Relaxed crystal structures

Sc5ZnSb3 (P63/mcm), relaxed in r2SCAN+rVV10:
{"group": "P6_3/mcm", "cell": {"a": 8.608, "c": 5.95}, "sites": [["Sc", "4d", "1/3", "2/3", 0], ["Sc", "6g", 0.2664, 0, 0.25], ["Sb", "6g", 0.6173, 0, 0.25], ["Zn", "2b", 0, 0, 0]]}

Ti6ZnSb (Pm-3), relaxed in r2SCAN+rVV10:
{"group": "Pm-3", "cell": {"a": 5.125}, "sites": [["Zn", "1a", 0, 0, 0], ["Sb", "1b", 0.5, 0.5, 0.5], ["Ti", "6f", 0.2432, 0, 0.5]]}

Zr6ZnSb (Fm-3m), relaxed in r2SCAN+rVV10:
{"group": "Fm-3m", "cell": {"a": 8.764}, "sites": [["Zn", "4a", 0, 0, 0], ["Sb", "4b", 0.5, 0.5, 0.5], ["Zr", "24d", 0, 0.25, 0.25]]}

ScZr5ZnSb (Immm), relaxed in r2SCAN+rVV10:
{"group": "Immm", "cell": {"a": 6.171, "b": 6.202, "c": 8.788}, "sites": [["Zn", "2a", 0, 0, 0], ["Sb", "2c", 0.5, 0.5, 0], ["Sc", "2b", 0, 0.5, 0.5], ["Zr", "2d", 0.5, 0, 0.5], ["Zr", "8k", 0.25, 0.25, 0.25]]}

Sc4ZnSb5 (I4/m), relaxed in r2SCAN+rVV10:
{"group": "I4/m", "cell": {"a": 9.27, "c": 5.816}, "sites": [["Zn", "2a", 0, 0, 0], ["Sb", "2b", 0, 0, 0.5], ["Sc", "8h", 0.1991, 0.401, 0], ["Sb", "8h", 0.2962, 0.1006, 0]]}

Ti6ZnSb (P-6m2), relaxed in r2SCAN+rVV10:
{"group": "P-6m2", "cell": {"a": 5.749, "c": 4.688}, "sites": [["Zn", "1c", "1/3", "2/3", 0], ["Sb", "1f", "2/3", "1/3", 0.5], ["Ti", "3j", 0.8332, 0.1668, 0], ["Ti", "3k", 0.1682, 0.8318, 0.5]]}

Ti4Nb2ZnSb (Pmmm), relaxed in r2SCAN+rVV10:
{"group": "Pmmm", "cell": {"a": 5.121, "b": 5.186, "c": 5.164}, "sites": [["Zn", "1a", 0, 0, 0], ["Sb", "1h", 0.5, 0.5, 0.5], ["Nb", "2j", 0.2427, 0, 0.5], ["Ti", "2o", 0.5, 0.2447, 0], ["Ti", "2r", 0, 0.5, 0.2429]]}

Zr3Ti3ZnSb (R3), relaxed in r2SCAN+rVV10:
{"group": "R3", "cell": {"a": 7.556, "c": 9.292}, "sites": [["Zn", "3a", 0, 0, 0.012], ["Sb", "3a", 0, 0, 0.5058], ["Ti", "9b", 1.0019, 0.7544, 0.2588], ["Zr", "9b", 0.3455, 0.9267, 0.4276]]}

Zr15Zn2AlSb2 (R-3m), relaxed in r2SCAN+rVV10:
{"group": "R-3m", "cell": {"a": 6.196, "c": 37.919}, "sites": [["Al", "3a", 0, 0, 0], ["Zn", "6c", 0, 0, 0.1992], ["Sb", "6c", 0, 0, 0.4007], ["Zr", "9e", 0.5, 0, 0], ["Zr", "18h", 0.5012, 0.4988, 0.1992], ["Zr", "18h", 0.5007, 0.4993, 0.4002]]}

ScZr5ZnSb (Pmm2), relaxed in r2SCAN+rVV10:
{"group": "Pmm2", "cell": {"a": 5.531, "b": 5.526, "c": 5.587}, "sites": [["Zn", "1a", 0, 0, 0], ["Sb", "1d", 0.5, 0.5, 0.5012], ["Sc", "1b", 0, 0.5, 0.2425], ["Zr", "1b", 0, 0.5, 0.7525], ["Zr", "2e", 0.2441, 0, 0.5072], ["Zr", "2h", 0.5, 0.2436, -0.0047]]}

ScZr5ZnSb (Immm), relaxed in r2SCAN:
{"group": "Immm", "cell": {"a": 6.192, "b": 6.224, "c": 8.821}, "sites": [["Zn", "2a", 0, 0, 0], ["Sb", "2c", 0.5, 0.5, 0], ["Sc", "2b", 0, 0.5, 0.5], ["Zr", "2d", 0.5, 0, 0.5], ["Zr", "8k", 0.25, 0.25, 0.25]]}

ScZr5ZnSb (C2), relaxed in r2SCAN+rVV10:
{"group": "I2", "cell": {"a": 11.345, "b": 5.633, "c": 11.123, "beta": 89.88}, "sites": [["Zr", "4c", 0.1071, 0.201, 0.0809], ["Zr", "4c", 0.91, 0.7743, 0.1037], ["Sc", "4c", 0.0276, 0.9751, 0.3595], ["Zr", "4c", 0.6539, 0.0172, 0.0298], ["Zr", "4c", 0.2207, 0.7486, 0.1836], ["Zr", "4c", 0.8165, 0.234, 0.2177], ["Sb", "4c", 0.0354, 0.4717, 0.2934], ["Zn", "4c", 0.7062, 0.516, 0.0367]]}
